Relaxed point defects in Ba2Ru7O18 (P-1)

Each is one defect in a periodic cell, named by the atoms that it adds and removes. Nearby atoms may have rearranged, and its site needn't be the most stable one. Unless it was free, the lattice is the bulk crystal's, which may come from another functional.

One interstitial B atom (BBa8O72Ru28, net moment 3 μB), relaxed in r2SCAN+U with the lattice free:
109
Lattice="7.3481 0.7892 -7.4801 -2.5085 7.267 -7.5148 24.6641 7.2843 -7.4396" pbc="T T T"
O 27.808 13.863 -19.567
O 23.759 13.536 -19.155
O 21.831 11.607 -18.591
O 28.628 11.612 -18.574
Ru 20.545 13.048 -17.845
Ru 27.325 13.035 -17.808
Ru 24.02 13.995 -17.344
Ru 18.622 10.797 -17.247
Ru 25.409 10.788 -17.22
O 21.98 13.906 -16.873
O 17.371 12.116 -16.746
O 24.163 12.114 -16.72
O 20.067 11.873 -16.389
O 26.865 11.87 -16.353
Ba 15.397 10.213 -15.96
Ba 28.996 10.182 -15.978
Ba 22.195 10.199 -15.9
O 11.448 9.901 -15.565
O 18.243 9.903 -15.632
O 25.013 9.898 -15.606
Ru 18.441 8.094 -14.978
O 9.733 8.024 -14.452
O 16.516 8.133 -14.472
O 23.3 8.061 -14.415
O 30.103 8.16 -14.351
O 22.324 12.735 -14.344
Ba 18.401 12.491 -14.037
O 13.728 10.74 -13.592
O 20.516 10.739 -13.578
O 16.436 10.519 -13.227
O 23.225 10.509 -13.219
O 11.814 8.693 -13.093
O 18.599 8.733 -13.079
O 25.394 8.73 -13.075
Ru 15.18 11.834 -12.737
Ru 21.961 11.819 -12.731
Ru 9.77 8.647 -12.641
Ru 16.563 8.641 -12.611
Ru 23.374 8.626 -12.598
O 7.831 8.346 -12.511
O 14.625 8.369 -12.509
O 21.412 8.373 -12.465
O 28.243 8.33 -12.434
O 16.705 6.623 -12.147
O 23.562 6.621 -12.063
O 9.979 6.667 -12.094
Ru 13.259 9.567 -12.141
Ru 20.045 9.572 -12.114
O 12.972 6.041 -11.729
O 5.883 6.261 -11.735
O 19.44 6.261 -11.671
O 11.965 11.002 -11.392
O 18.752 11.007 -11.358
O 10.761 4.405 -11.086
O 10.021 9.112 -10.825
O 16.828 9.086 -10.8
O 23.635 9.091 -10.774
Ru 9.482 5.78 -10.356
O 12.733 8.685 -10.418
O 19.535 8.733 -10.378
O 5.938 8.751 -10.434
Ru 16.237 5.818 -10.34
O 1.299 6.957 -10.002
O 8.095 6.991 -9.999
O 21.683 6.982 -9.976
Ru 6.155 6.734 -9.93
Ru 19.726 6.722 -9.852
O 14.921 7.112 -9.874
Ru 7.58 3.498 -9.798
Ru 13.029 6.759 -9.773
Ru 14.348 3.474 -9.632
O 4.113 6.616 -9.429
O 10.936 6.637 -9.396
O 17.704 6.609 -9.366
O 6.327 4.859 -9.325
O 13.117 4.866 -9.199
O 9.031 4.603 -8.915
O 15.783 4.582 -8.891
Ba 11.096 2.868 -8.445
O 7.156 2.631 -8.154
O -0.587 7.255 -8.061
O 6.21 7.332 -8.105
O 13.029 7.317 -7.967
O 19.799 7.3 -8.032
Ru 7.352 0.811 -7.5
Ru 4.306 7.207 -7.506
Ru 17.871 7.292 -7.475
O 4.616 5.433 -6.931
Ba 7.487 5.359 -6.879
O 11.256 5.479 -6.862
O 18.08 5.461 -6.836
Ba 0.516 5.155 -6.592
Ba 14.118 5.191 -6.491
O 2.703 3.495 -6.196
O 9.41 3.45 -6.125
O 12.109 3.246 -5.756
O 7.558 1.382 -5.589
O 5.608 3.322 -5.473
Ru 3.94 4.59 -5.308
Ru 10.849 4.58 -5.246
Ru 5.524 1.273 -5.049
Ru 8.992 2.279 -4.677
Ru 2.221 2.295 -4.637
B 6.246 4.066 -4.504
O 7.478 3.75 -3.967
O 0.905 3.747 -3.918
O 10.148 3.553 -3.651
O 5.739 1.755 -3.214
O 1.703 1.449 -2.859
